Relaxed structures from a DFT study of an O vacancy near the interface of HfO2 on Si(001)

They can include metastable forms and reference structures, such as a clean host or a free molecule. Learned potentials proposed many of the starting structures, and made any amorphous part.

A periodic cell (H8Hf78O179Si208, charge +1, net moment 1 μB), relaxed in HSE06:
473
Lattice="10.8885 10.8885 0 -10.8885 10.8885 0 -0.3885 -0.5417 31.6355" pbc="T T T"
O 1.34 9.363 0.186
O 1.339 20.25 0.183
O 1.19 4.145 0.303
O 1.189 15.031 0.299
Si -3.24 8.396 0.404
Si 7.638 8.393 0.402
Si 0.166 10.486 0.415
Si -5.513 10.721 0.444
Si 5.367 10.718 0.45
Si 0.166 21.373 0.408
Si 2.404 3.075 0.563
Si 2.405 13.963 0.554
Si -0.019 5.189 0.666
Si 2.393 8.228 0.713
Si -5.054 15.858 0.737
Si 5.837 15.859 0.744
Si -0.019 16.077 0.656
Si 2.396 19.117 0.707
Si -3.443 14.073 0.765
Si 7.446 14.073 0.769
Si 1.235 1.316 1.689
Si -1.555 9.488 1.71
Si 9.331 9.487 1.702
Si 1.237 12.207 1.689
Si -1.581 4.033 1.943
Si 3.976 4.106 1.939
Si -4.188 6.803 1.902
Si 6.695 6.798 1.902
Si -6.953 9.511 1.886
Si 3.931 9.508 1.895
Si -4.35 12.23 1.866
Si 6.536 12.229 1.866
Si -1.581 14.923 1.937
Si 3.975 14.994 1.936
Si 1.138 6.751 1.979
Si 1.139 17.639 1.973
Si -2.868 10.877 3.127
Si 8.02 10.875 3.125
Si -0.155 2.609 3.157
Si -5.6 8.133 3.235
Si 5.287 8.129 3.239
Si -0.258 8.159 3.215
Si -8.333 10.912 3.184
Si 2.553 10.913 3.188
Si -0.157 13.499 3.155
Si -0.257 19.048 3.208
Si 2.59 5.448 3.281
Si -2.834 5.481 3.303
Si -5.669 13.553 3.297
Si 5.219 13.556 3.298
Si 2.591 16.337 3.278
Si -2.836 16.367 3.302
Si 1.196 4.022 4.536
Si -4.218 9.521 4.533
Si 1.16 9.53 4.525
Si 6.671 9.52 4.532
Si -1.527 12.2 4.549
Si 9.362 12.2 4.549
Si 1.196 14.911 4.531
Si 1.162 20.419 4.521
Si 3.914 6.812 4.63
Si -7.013 12.212 4.637
Si 3.875 12.213 4.637
Si -4.257 14.959 4.577
Si 6.634 14.964 4.577
Si 3.917 17.704 4.625
Si -1.504 6.812 4.664
Si -1.504 17.701 4.659
Si -0.125 5.405 5.933
Si 2.52 8.177 5.925
Si 7.989 8.176 5.95
Si -5.593 10.852 5.923
Si -0.185 10.857 5.93
Si 5.296 10.853 5.921
Si 10.708 10.86 5.928
Si -2.881 13.585 5.91
Si 8.011 13.589 5.909
Si -0.125 16.294 5.928
Si 2.525 19.068 5.921
Si 2.527 2.704 5.961
Si 5.273 5.422 5.956
Si -2.9 8.176 5.953
Si 2.524 13.592 5.957
Si 5.278 16.319 5.954
Si 1.167 1.34 7.294
Si -1.515 4.061 7.271
Si 3.904 4.063 7.314
Si -4.251 6.807 7.299
Si 1.206 6.781 7.306
Si 6.635 6.802 7.288
Si -6.973 9.509 7.276
Si -1.536 9.511 7.315
Si 3.913 9.509 7.272
Si 9.357 9.514 7.31
Si -4.245 12.227 7.287
Si 1.163 12.226 7.29
Si 6.645 12.23 7.28
Si -1.516 14.947 7.264
Si 3.906 14.956 7.298
Si 1.21 17.67 7.298
Si -2.868 5.437 8.62
Si 5.256 8.143 8.64
Si -8.331 10.876 8.622
Si 2.551 10.871 8.618
Si -0.178 13.596 8.646
Si 5.278 13.592 8.641
Si -2.871 16.323 8.607
Si -0.171 2.713 8.652
Si 2.56 5.428 8.686
Si -0.178 8.136 8.659
Si -5.628 8.152 8.653
Si -2.897 10.871 8.673
Si 7.996 10.877 8.665
Si -5.61 13.583 8.656
Si 2.568 16.317 8.674
Si -0.169 19.028 8.65
Si -1.526 1.362 10.008
Si -4.234 4.091 9.966
Si 1.187 4.057 10.037
Si -6.948 6.781 10.029
Si -1.527 6.767 10.026
Si 3.935 6.787 10.032
Si -9.673 9.51 9.979
Si -4.284 9.514 10.029
Si 1.208 9.508 9.981
Si 6.604 9.507 9.999
Si -6.996 12.223 10.008
Si -1.529 12.246 10.009
Si 3.888 12.234 9.983
Si 1.191 14.942 10.012
Si -4.227 14.979 9.966
Si -1.526 17.656 10.002
Si -0.128 0.004 11.327
Si -2.878 2.758 11.334
Si 7.955 8.106 11.33
Si -8.321 8.156 11.348
Si -0.135 10.887 11.332
Si 5.231 10.883 11.344
Si -2.875 13.644 11.337
Si 2.55 2.686 11.397
Si -5.58 5.405 11.377
Si -0.155 5.423 11.411
Si 5.309 5.407 11.367
Si -2.941 8.101 11.359
Si 2.556 8.157 11.357
Si -5.655 10.884 11.395
Si 2.544 13.575 11.379
Si -0.15 16.312 11.374
Si -1.537 9.506 12.585
Si 9.356 9.504 12.568
Si 6.581 12.32 12.617
Si 3.949 4.045 12.721
Si 1.26 6.773 12.742
Si 3.871 9.535 12.732
Si -4.312 12.361 12.659
Si -1.497 14.95 12.743
Si 3.936 14.924 12.71
Si 1.252 17.66 12.703
Si 1.195 1.331 12.783
Si -1.535 4.07 12.772
Si -4.259 6.739 12.802
Si 6.636 6.752 12.769
Si -6.999 9.484 12.767
Si 1.192 12.224 12.774
Si -2.911 10.944 13.808
Si 7.993 10.937 13.802
Si -0.197 8.157 13.95
Si -0.184 19.051 13.924
Si -0.148 2.734 14.139
Si 2.678 5.406 14.119
Si -5.67 8.091 14.136
Si 5.212 8.142 14.054
Si -0.129 13.623 14.15
Si 5.269 13.588 14.119
Si -2.856 16.267 14.133
Si 2.645 16.303 14.083
Si -2.886 5.378 14.2
Si -8.338 10.849 14.161
Si 2.538 10.872 14.173
Si -5.615 13.656 14.188
Si 6.652 9.617 15.137
Si -4.216 9.6 15.154
Si -1.647 1.324 15.29
Si -1.664 12.239 15.284
Si -1.41 6.775 15.403
Si -9.759 9.416 15.4
Si 1.118 9.436 15.412
Si -1.399 17.651 15.354
Si 1.285 4.083 15.498
Si -6.921 12.171 15.536
Si 3.952 12.203 15.543
Si 1.3 14.99 15.5
Si -4.296 4.026 15.585
Si -6.967 6.718 15.622
Si 3.968 6.804 15.583
Si -4.226 15.023 15.636
Si -2.776 8.349 16.427
Si 8.092 8.314 16.35
Si -0.572 10.624 16.535
Si 10.321 10.578 16.523
Si 2.012 7.639 16.632
Si 1.98 18.503 16.636
Si 0.358 5.877 16.706
Si 5.528 10.887 16.746
Si 0.325 16.755 16.713
Si 2.865 2.903 16.803
Si -5.323 10.892 16.758
Si -3.197 13.228 16.794
Si 7.671 13.179 16.763
Si 2.896 13.857 16.877
Si 5.824 6.013 16.955
O 6.865 7.421 17.135
O 9.152 9.452 17.141
Si 5.138 16.08 17.093
O -1.712 9.5 17.184
O -4.254 12.043 17.28
O 6.622 12 17.308
O -3.88 7.667 17.36
O 4.023 14.9 17.557
O -0.288 0.381 17.996
H -2.524 2.827 17.958
H 2.222 8.063 18.033
O -5.857 9.93 17.996
O 4.983 9.896 17.955
O -0.311 11.331 18
H -2.475 13.72 17.987
H 2.17 18.953 18.031
O 0.005 5.439 18.219
O -0.076 16.312 18.212
O 2.314 13.213 18.258
O -8.368 13.293 18.345
O -5.151 5.741 18.517
O 5.657 5.967 18.583
Hf -4.914 7.95 19.056
Hf 5.923 8.088 19.144
O 7.728 8.932 19.251
Hf -1.645 10.22 19.277
Hf 9.225 10.241 19.268
Hf 1.055 1.415 19.442
O -3.192 9.007 19.453
O -9.171 10.324 19.502
O 1.64 10.317 19.522
Hf 0.96 12.311 19.451
O -6.997 7.857 19.556
O 3.873 7.954 19.646
Hf -7.195 9.978 19.71
Hf 3.628 10.047 19.712
O -4.986 14.238 19.697
O -0.271 2.836 19.758
O -0.361 13.745 19.783
O -2.371 17.062 19.817
O -2.275 6.145 19.868
O -2.8 11.759 19.882
O 8.082 11.775 19.876
O 4.313 11.972 19.928
Hf -0.744 4.847 19.954
Hf -0.833 15.76 19.965
O -6.397 11.887 20.064
O 5.973 13.883 20.057
Hf 3.926 14.069 20.219
O -0.778 8.74 20.28
Hf -6.852 14.032 20.283
O -0.773 19.65 20.256
O 2.53 4.505 20.512
Hf -4.041 4.932 20.471
O 2.476 15.466 20.477
Hf -4.101 15.902 20.46
O -2.356 3.758 20.639
O 5.5 9.758 20.588
O -0.373 0.384 20.728
O -4.341 7.07 20.744
O -5.445 9.537 20.676
O -2.43 14.687 20.672
O 6.498 7.239 20.832
O -0.422 11.274 20.768
Hf 6.238 11.831 20.763
Hf -4.544 11.417 20.884
O 2.072 12.889 21.044
O 4.815 15.923 21.043
O -8.767 12.806 21.072
Hf 3.295 17.46 21.106
O 4.818 5.117 21.168
Hf 3.329 6.633 21.198
Hf -2.477 7.816 21.172
Hf -2.465 18.757 21.173
Hf -1.653 1.988 21.372
Hf -1.734 12.916 21.363
O 0.37 5.284 21.53
Hf -10.032 9.579 21.458
Hf 0.821 9.584 21.477
O 0.326 16.15 21.526
O 1.499 7.659 21.607
O -7.949 10.033 21.623
O 2.903 10.11 21.622
O 1.505 18.522 21.55
O 7.697 9.833 21.818
O -3.352 9.915 21.924
O -3.658 12.773 22.143
O 7.338 12.804 22.192
O 4.025 13.768 22.243
Hf 1.669 3.804 22.281
O -6.739 13.713 22.281
Hf 1.626 14.686 22.279
O -1.756 6.319 22.434
O -6.489 7.558 22.352
O 4.369 7.731 22.369
O -1.748 17.245 22.386
O -0.199 2.817 22.537
O -3.995 4.914 22.508
O -3.975 15.821 22.526
O 5.239 11.355 22.621
O -0.263 13.694 22.553
Hf 5.747 9.096 22.736
O -5.649 11.213 22.715
Hf -7.676 11.713 22.745
O -0.773 8.714 22.803
Hf -5.248 8.986 22.842
Hf 3.194 11.759 22.753
O -0.691 19.616 22.801
O 3 16.3 22.919
O 3.032 5.424 22.962
Hf 0.151 6.756 23.014
Hf 0.162 17.649 22.989
O -3.473 7.948 23.247
O -9.796 10.639 23.243
Hf 4.992 15.432 23.223
O 7.457 7.973 23.273
O 1.017 10.607 23.281
Hf -5.848 15.404 23.278
O -1.721 11.647 23.393
O 9.282 11.648 23.361
O 2.068 2.251 23.662
Hf -2.303 9.741 23.748
Hf 8.647 9.765 23.708
O 1.999 13.127 23.659
Hf -3.05 5.984 24.042
Hf -3.043 16.905 24.02
Hf 0.242 1.477 24.081
O 0.858 5.035 24.062
Hf -4.126 12.353 24.101
Hf 0.169 12.353 24.083
Hf 6.77 12.381 24.102
O 0.849 15.925 24.053
O 6.727 10.359 24.341
O 1.629 18.614 24.334
O 1.613 7.718 24.361
O 5.916 14.118 24.4
O -5.143 5.982 24.529
O 5.742 6.01 24.521
O -4.203 10.332 24.525
O -7.587 10.603 24.505
O 3.284 10.638 24.492
O -4.83 14.138 24.453
O -0.96 6.639 24.85
O -5.937 8.555 24.786
O 5.014 8.616 24.759
O -0.958 17.546 24.824
Hf 2.603 16.88 24.947
Hf 2.613 5.985 24.965
O 3.694 4.244 25.112
O 3.656 15.139 25.08
O -2.341 4.4 25.227
O -2.33 15.317 25.217
Hf -9.222 9.565 25.282
Hf 1.638 9.576 25.273
O 0.264 2.85 25.543
O 0.24 13.737 25.532
O -5.788 12.223 25.574
O 5.14 12.197 25.609
O -1.982 9.602 25.707
O 8.879 9.605 25.694
Hf -0.366 4.789 25.779
O -3.231 7.042 25.849
O -10.148 11.283 25.784
O 0.712 11.286 25.791
O -2.891 12.393 25.76
O 7.985 12.395 25.754
Hf -0.374 15.683 25.767
Hf -6.092 10.269 25.91
Hf 4.752 10.263 25.914
O -3.228 17.92 25.861
Hf -5.205 7.226 26.143
Hf 5.692 7.266 26.11
Hf -6.504 13.874 26.436
Hf 4.398 13.888 26.382
O -7.231 6.812 26.491
O 3.662 6.846 26.486
O 1.409 16.549 26.54
O 1.419 5.647 26.558
Hf -1.465 7.755 26.588
Hf -1.467 18.652 26.57
O 0.353 8.699 26.744
O 0.359 19.591 26.738
O -7.822 9.476 26.796
O 3.042 9.501 26.791
Hf -3.093 14.174 26.831
Hf -3.072 3.272 26.881
O -4.934 4.17 26.902
O -4.95 15.068 26.921
O 6.236 9.206 27.047
O -4.667 9.161 27.064
Hf 8.026 10.736 27.315
Hf -2.864 10.752 27.305
O 2.527 13.577 27.335
Hf 0.498 1.815 27.366
O 2.519 2.689 27.358
O -1.092 3.378 27.363
Hf 0.486 12.71 27.356
O -1.111 14.266 27.351
O -0.984 5.976 27.519
O -0.983 16.873 27.507
O -1.05 0.486 27.86
O -6.376 11.2 27.939
O -1.062 11.379 27.869
O 4.503 11.19 27.96
O -3.785 12.58 28.007
O 7.119 12.565 28.024
O -4.765 6.711 28.143
Hf 2.349 6.661 28.129
O 6.122 6.735 28.126
Hf 2.335 17.537 28.122
O -1.98 8.895 28.215
O 8.915 8.9 28.206
O -9.441 11.097 28.549
O 1.435 11.103 28.552
O 3.688 5.278 28.681
Hf -0.066 9.721 28.705
O -3.052 15.206 28.732
O 3.684 16.158 28.683
Hf -0.056 20.605 28.698
O -3.056 4.301 28.75
Hf -7.751 9.917 28.808
Hf 3.122 9.93 28.825
O -6.148 13.825 28.778
O 4.751 13.82 28.772
Hf -5.033 4.859 28.903
Hf -5.019 15.772 28.894
Hf -0.775 4.615 29.037
O -9.23 8.451 28.996
O 1.649 8.458 29.002
Hf -0.798 15.503 29.018
O 0.546 2.969 29.093
O 0.539 13.858 29.078
Hf 2.517 3.614 29.176
O 1.217 5.359 29.191
O 4.38 8.444 29.246
Hf -4.51 8.475 29.196
Hf 6.361 8.477 29.196
O -3.935 10.438 29.175
O 6.951 10.431 29.192
Hf 2.513 14.493 29.156
O 1.211 16.238 29.176
O -6.488 8.452 29.266
Hf -5.232 12.043 29.28
Hf 5.652 12.036 29.284
O -3.384 7.376 30.516
O 7.483 7.371 30.511
O -0.665 10.238 30.531
O 10.228 10.237 30.523
O -6.426 10.871 30.662
O 4.448 10.861 30.665
O -5.509 4.842 30.817
O -8.114 13.326 30.767
O 2.771 13.324 30.755
O -5.511 15.729 30.811
O -1.103 5.106 30.923
H -3.624 13.191 30.921
H 7.264 13.193 30.924
O -1.104 15.991 30.913
H 2.653 7.012 31.192
H 2.655 17.9 31.185
O -4.784 9.033 31.603
O 6.09 9.027 31.604

A periodic cell (H8Hf78O179Si208), relaxed in HSE06:
473
Lattice="10.8885 10.8885 0 -10.8885 10.8885 0 -0.3885 -0.5417 31.6355" pbc="T T T"
O 1.302 9.311 0.181
O 1.303 20.208 0.19
O 1.167 4.099 0.301
O 1.171 14.995 0.308
Si -3.275 8.362 0.384
Si 7.63 8.371 0.396
Si 0.156 10.463 0.401
Si -5.551 10.685 0.44
Si 5.357 10.697 0.433
Si 0.156 21.359 0.412
Si 2.402 3.052 0.542
Si 2.404 13.944 0.547
Si -0.023 5.163 0.66
Si 2.375 8.194 0.702
Si -5.071 15.842 0.736
Si 5.821 15.838 0.735
Si -0.022 16.054 0.673
Si 2.37 19.086 0.712
Si -3.467 14.048 0.76
Si 7.427 14.048 0.764
Si 1.232 1.292 1.685
Si -1.58 9.459 1.68
Si 9.315 9.464 1.696
Si 1.231 12.177 1.675
Si -4.376 12.198 1.85
Si -1.597 4.008 1.929
Si 3.958 4.081 1.933
Si -4.207 6.772 1.9
Si 6.684 6.776 1.898
Si -6.982 9.478 1.893
Si 3.915 9.481 1.874
Si 6.519 12.2 1.855
Si -1.601 14.893 1.927
Si 3.961 14.969 1.935
Si 1.129 6.717 1.979
Si 1.128 17.607 1.99
Si -0.176 2.576 3.145
Si -2.896 10.836 3.11
Si 7.995 10.84 3.117
Si -0.178 13.46 3.138
Si -5.627 8.093 3.233
Si -0.286 8.125 3.194
Si 5.262 8.097 3.226
Si -8.36 10.878 3.188
Si 2.533 10.875 3.175
Si -0.285 19.015 3.204
Si -2.858 5.444 3.298
Si 2.57 5.41 3.281
Si -5.695 13.517 3.286
Si 5.196 13.517 3.286
Si -2.858 16.332 3.295
Si 2.571 16.297 3.283
Si 1.171 3.983 4.529
Si -4.244 9.482 4.524
Si 1.133 9.492 4.507
Si 6.644 9.484 4.522
Si -1.553 12.16 4.53
Si 9.336 12.162 4.536
Si 1.168 14.868 4.523
Si 1.131 20.38 4.518
Si 3.893 6.777 4.622
Si -7.036 12.176 4.632
Si 3.851 12.172 4.626
Si -4.282 14.921 4.566
Si 6.606 14.919 4.566
Si 3.891 17.661 4.626
Si -1.528 6.777 4.652
Si -1.53 17.663 4.654
Si -0.157 5.363 5.922
Si 5.244 5.379 5.945
Si -2.931 8.132 5.944
Si 2.489 8.136 5.91
Si 7.955 8.132 5.941
Si -5.622 10.809 5.914
Si -0.215 10.814 5.913
Si 5.264 10.808 5.912
Si 10.669 10.813 5.919
Si -2.908 13.541 5.894
Si 2.493 13.545 5.946
Si 7.976 13.54 5.897
Si -0.157 16.248 5.919
Si 5.239 16.259 5.945
Si 2.488 19.019 5.914
Si 2.495 2.66 5.954
Si 1.129 1.289 7.278
Si -1.553 4.012 7.251
Si 3.873 4.02 7.302
Si -4.29 6.747 7.273
Si 1.176 6.738 7.292
Si 6.603 6.756 7.28
Si -7.009 9.459 7.258
Si -1.563 9.47 7.302
Si 3.881 9.463 7.261
Si 9.318 9.464 7.305
Si -4.272 12.183 7.272
Si 1.133 12.18 7.277
Si 6.61 12.18 7.274
Si -1.549 14.901 7.253
Si 3.865 14.9 7.301
Si 1.172 17.619 7.293
Si -0.221 2.653 8.629
Si -2.916 5.379 8.596
Si -5.673 8.083 8.623
Si -0.208 8.091 8.646
Si 5.218 8.091 8.631
Si -8.377 10.814 8.6
Si 2.518 10.824 8.605
Si -5.644 13.532 8.64
Si -0.21 13.548 8.633
Si 5.234 13.526 8.642
Si -2.909 16.272 8.598
Si -0.216 18.968 8.646
Si 2.523 5.381 8.672
Si -2.928 10.826 8.659
Si 7.949 10.818 8.662
Si 2.517 16.26 8.674
Si -1.57 1.302 9.996
Si -4.277 4.031 9.952
Si 1.134 4 9.999
Si -6.998 6.729 10.016
Si -1.579 6.717 9.986
Si 3.897 6.734 10.023
Si -9.719 9.45 9.966
Si -4.32 9.438 9.979
Si 6.56 9.446 10.005
Si 1.181 9.463 9.97
Si -7.038 12.159 9.971
Si -1.558 12.203 9.998
Si 3.851 12.162 9.996
Si -4.268 14.929 9.956
Si 1.138 14.888 10.022
Si -1.574 17.596 10.006
Si -0.187 -0.072 11.315
Si 2.488 2.613 11.341
Si -2.932 2.688 11.322
Si 7.897 8.033 11.338
Si -8.381 8.09 11.345
Si -2.974 8.054 11.33
Si 2.525 8.109 11.35
Si -5.703 10.782 11.327
Si -0.164 10.841 11.318
Si -2.91 13.598 11.325
Si 5.257 5.344 11.361
Si -5.621 5.357 11.352
Si -0.227 5.363 11.357
Si 5.18 10.794 11.373
Si 2.506 13.52 11.376
Si -0.219 16.247 11.396
Si 9.302 9.426 12.571
Si -1.565 9.454 12.563
Si -4.344 12.235 12.555
Si 6.541 12.244 12.62
Si 1.143 1.263 12.743
Si -1.593 4.016 12.737
Si 3.872 3.958 12.665
Si 1.174 6.723 12.664
Si -7.047 9.424 12.741
Si 3.903 14.88 12.69
Si 1.185 17.604 12.714
Si -4.299 6.697 12.768
Si 6.576 6.679 12.788
Si 3.847 9.423 12.793
Si 1.159 12.169 12.775
Si -1.583 14.907 12.794
Si 7.919 10.828 13.815
Si -2.928 10.899 13.778
Si -0.226 8.113 13.929
Si 2.534 5.328 14.003
Si -5.69 13.461 14.029
Si -0.276 18.961 13.956
Si -0.221 2.655 14.083
Si -5.697 8.052 14.108
Si -8.404 10.774 14.13
Si -0.161 13.576 14.148
Si 5.244 13.557 14.098
Si 2.615 16.257 14.066
Si -2.927 5.349 14.163
Si 5.165 7.993 14.156
Si 2.509 10.816 14.178
Si -2.98 16.203 14.212
Si -4.239 9.566 15.121
Si 6.624 9.498 15.201
Si -1.698 1.253 15.252
Si -1.682 12.18 15.281
Si 1.183 4.01 15.415
Si -1.461 6.745 15.372
Si 1.09 9.376 15.416
Si -1.503 17.597 15.438
Si 1.067 20.246 15.382
Si -7.005 12.104 15.485
Si 3.93 12.181 15.517
Si -4.45 14.807 15.508
Si 1.278 14.948 15.488
Si -4.323 4.012 15.56
Si 3.816 6.567 15.56
Si -6.994 6.687 15.594
Si -2.789 8.342 16.415
Si 8.056 8.278 16.54
Si 10.307 10.566 16.529
Si 1.949 7.537 16.605
Si -0.583 10.581 16.554
Si 1.959 18.469 16.618
Si 2.887 2.985 16.684
Si 0.287 5.807 16.656
Si -5.37 10.857 16.706
Si 5.526 10.9 16.716
Si -3.279 13.171 16.716
Si 7.672 13.176 16.72
Si 0.311 16.72 16.692
Si 4.598 4.663 16.846
Si 2.898 13.84 16.858
Si 5.125 16.082 17.08
O -1.732 9.478 17.192
O 9.164 9.466 17.214
O -3.911 7.653 17.322
O -4.3 11.985 17.282
O 6.616 12.014 17.275
O 6.953 7.584 17.51
O 4.018 14.891 17.537
H -2.503 2.825 17.903
O -5.882 9.897 17.948
H -2.601 13.759 17.898
O -0.239 0.433 17.957
H 2.193 7.922 18.015
O 4.991 9.981 17.978
O -0.297 11.29 18.015
H 2.176 18.896 18.019
O -0.052 5.389 18.175
O 2.342 13.184 18.242
O 0.008 16.285 18.215
O 2.527 2.554 18.266
O -5.178 5.757 18.501
O -6.093 15.522 18.463
Hf -4.902 8.019 19.02
Hf 6.021 8.279 19.147
Hf -1.658 10.248 19.322
Hf 9.333 10.314 19.305
Hf 1.12 1.507 19.39
O -3.159 8.991 19.403
O 7.807 9.086 19.465
O 1.691 10.308 19.534
O -9.131 10.407 19.497
Hf 1.011 12.298 19.453
O -6.955 7.964 19.588
O 3.97 7.978 19.584
O -0.263 2.873 19.743
Hf -7.133 10.097 19.709
Hf 3.673 10.087 19.726
O -0.293 13.723 19.773
O -2.287 6.166 19.851
O -2.763 11.819 19.924
O 8.139 11.825 19.894
O -6.486 12.06 19.921
O -2.214 17.024 19.91
Hf -0.74 4.887 19.958
O 4.353 12.013 19.97
Hf -0.678 15.741 19.991
O 6.004 13.934 20.061
Hf -6.805 14.25 20.055
O -4.768 13.933 20.241
Hf 3.961 14.112 20.22
O -0.761 8.771 20.325
O -0.715 19.688 20.308
O 2.592 4.675 20.503
Hf -4.023 4.985 20.451
O 2.505 15.493 20.491
O -2.337 3.8 20.642
O 6.596 7.109 20.631
O -5.352 9.807 20.648
O 5.551 9.823 20.607
O -0.316 0.442 20.732
O -4.353 7.137 20.719
Hf -3.91 15.832 20.651
O -0.356 11.273 20.784
Hf -4.597 11.883 20.827
Hf 6.298 11.877 20.787
O -2.25 14.686 20.797
O 2.102 2.033 21.037
O 4.939 5.153 21.119
Hf 3.415 6.675 21.14
O 2.115 12.903 21.056
O 4.845 15.991 21.057
Hf 3.38 17.578 21.15
Hf -2.492 7.866 21.167
Hf -2.43 18.781 21.179
Hf -1.603 2.051 21.369
Hf -1.601 12.882 21.444
O 0.41 5.303 21.521
Hf 0.885 9.605 21.496
Hf -9.972 9.652 21.466
O 1.58 7.686 21.575
O 2.985 10.116 21.637
O -7.905 10.153 21.621
O 0.404 16.212 21.578
O 1.564 18.598 21.588
O -3.184 9.9 21.887
O 7.652 9.935 21.926
O 7.385 12.872 22.204
O 4.047 13.842 22.246
O -6.866 13.888 22.218
Hf 1.768 3.853 22.26
O -6.419 7.736 22.332
O 4.522 7.746 22.308
O -3.475 12.822 22.287
Hf 1.728 14.744 22.316
O -1.691 6.389 22.412
O -0.152 2.866 22.537
O -3.944 4.979 22.493
O -1.711 17.29 22.454
O 5.291 11.435 22.65
O -0.137 13.738 22.578
O -3.91 15.799 22.623
O -5.609 11.441 22.669
Hf -7.641 11.848 22.713
Hf 3.238 11.804 22.747
Hf -5.131 9.174 22.762
Hf 5.752 9.192 22.809
O -0.667 19.669 22.839
O 3.09 5.537 22.945
O -0.618 8.773 22.878
O 3.08 16.397 22.944
Hf 0.22 6.79 22.986
Hf 0.209 17.707 23.016
O -3.428 7.983 23.233
O 7.455 7.999 23.242
Hf 5.052 15.485 23.225
O -9.776 10.69 23.259
O 1.157 10.695 23.273
Hf -5.875 15.464 23.254
O -1.529 11.652 23.408
O 9.299 11.69 23.389
O 2.093 2.308 23.682
Hf -2.202 9.783 23.718
Hf 8.674 9.806 23.724
O 2.111 13.191 23.708
Hf -2.99 6.043 24.021
Hf 0.263 1.54 24.077
O 0.922 5.092 24.064
Hf 0.288 12.411 24.121
Hf 6.818 12.429 24.108
O 0.917 15.983 24.09
Hf -2.985 16.955 24.085
Hf -4.087 12.405 24.168
O 1.684 7.784 24.343
O -4.141 10.386 24.392
O 6.72 10.411 24.446
O 5.974 14.167 24.4
O 1.669 18.672 24.355
O -5.087 6.028 24.517
O -7.537 10.697 24.491
O 3.382 10.669 24.487
O -5.013 14.118 24.458
O 5.799 6.025 24.554
O -0.903 6.685 24.836
O -5.856 8.632 24.763
O 5.033 8.631 24.778
O -0.908 17.58 24.864
Hf 2.646 6.062 24.966
Hf 2.656 16.946 24.973
O 3.69 4.321 25.085
O 3.713 15.206 25.093
O -2.291 4.452 25.233
Hf -9.192 9.645 25.253
Hf 1.722 9.626 25.264
O -2.293 15.348 25.282
O 0.301 2.909 25.54
O 5.184 12.262 25.63
O 0.305 13.794 25.573
O -1.993 9.646 25.717
O 8.896 9.651 25.716
O -5.67 12.206 25.697
Hf -0.317 4.848 25.773
O -3.17 7.084 25.837
O -10.119 11.348 25.785
O 0.814 11.34 25.816
O -2.846 12.442 25.794
O 8.033 12.446 25.77
Hf -0.309 15.739 25.805
Hf -6.102 10.281 25.928
Hf 4.834 10.316 25.922
O -3.181 17.997 25.874
Hf -5.142 7.287 26.101
Hf 5.725 7.292 26.124
Hf -6.424 13.938 26.355
Hf 4.443 13.944 26.389
O -7.163 6.889 26.494
O 3.705 6.887 26.503
O 1.458 5.718 26.568
Hf -1.411 7.808 26.57
O 1.476 16.62 26.583
Hf -1.411 18.708 26.592
O 0.4 8.766 26.72
O 0.381 19.678 26.727
O -7.825 9.541 26.794
O 3.103 9.545 26.79
Hf -3.016 3.313 26.879
O -4.877 4.2 26.918
Hf -3.003 14.197 26.928
O -4.873 15.076 26.929
O -4.631 9.203 27.069
O 6.269 9.222 27.075
O 2.59 2.72 27.328
Hf -2.813 10.758 27.346
Hf 8.068 10.778 27.329
Hf 0.545 1.867 27.352
O -1.038 3.429 27.367
Hf 0.556 12.753 27.387
O 2.588 13.622 27.352
O -1.025 14.325 27.404
O -0.937 6.03 27.521
O -0.927 16.928 27.541
O -1.013 0.542 27.865
O -1.002 11.423 27.87
O -6.338 11.183 27.989
O 4.562 11.221 27.967
O 7.166 12.601 28.045
O -4.712 6.741 28.112
Hf 2.414 6.697 28.144
O 6.166 6.744 28.131
O -3.709 12.584 28.076
O -1.908 8.94 28.212
O 8.956 8.946 28.226
Hf 2.456 17.616 28.157
O -9.406 11.149 28.561
O 1.496 11.144 28.574
O 3.75 5.29 28.661
Hf -0.007 9.755 28.692
O 3.769 16.191 28.667
Hf -0.027 20.657 28.701
O -2.997 4.336 28.759
Hf -7.746 9.967 28.839
Hf 3.175 9.963 28.82
O -6.088 13.834 28.797
O 4.805 13.852 28.794
O -3.01 15.228 28.779
Hf -4.96 4.897 28.907
Hf -4.977 15.785 28.911
Hf -0.707 4.661 29.028
O -9.232 8.503 29.01
O 1.69 8.493 28.997
O 0.613 3.011 29.079
O 0.628 13.912 29.105
Hf -0.677 15.57 29.051
Hf 2.591 3.625 29.151
O 1.286 5.388 29.203
O -6.562 8.372 29.183
O 4.395 8.432 29.229
Hf -4.567 8.478 29.186
Hf 6.38 8.494 29.193
O -3.919 10.419 29.212
O 6.984 10.451 29.212
Hf 2.602 14.537 29.171
O 1.308 16.298 29.213
Hf -5.191 12.05 29.298
Hf 5.705 12.066 29.297
O -3.437 7.35 30.49
O 7.489 7.361 30.505
O -0.639 10.254 30.519
O 10.243 10.267 30.533
O -6.463 10.811 30.643
O 4.453 10.849 30.648
O -5.505 4.845 30.815
O -8.094 13.326 30.757
O 2.806 13.342 30.767
O -5.519 15.739 30.818
O -1.079 5.118 30.919
H -3.642 13.171 30.915
H 7.256 13.174 30.919
O -1.072 16.021 30.933
H 2.638 6.978 31.183
H 2.637 17.873 31.194
O -4.839 8.986 31.591
O 6.082 9.006 31.594
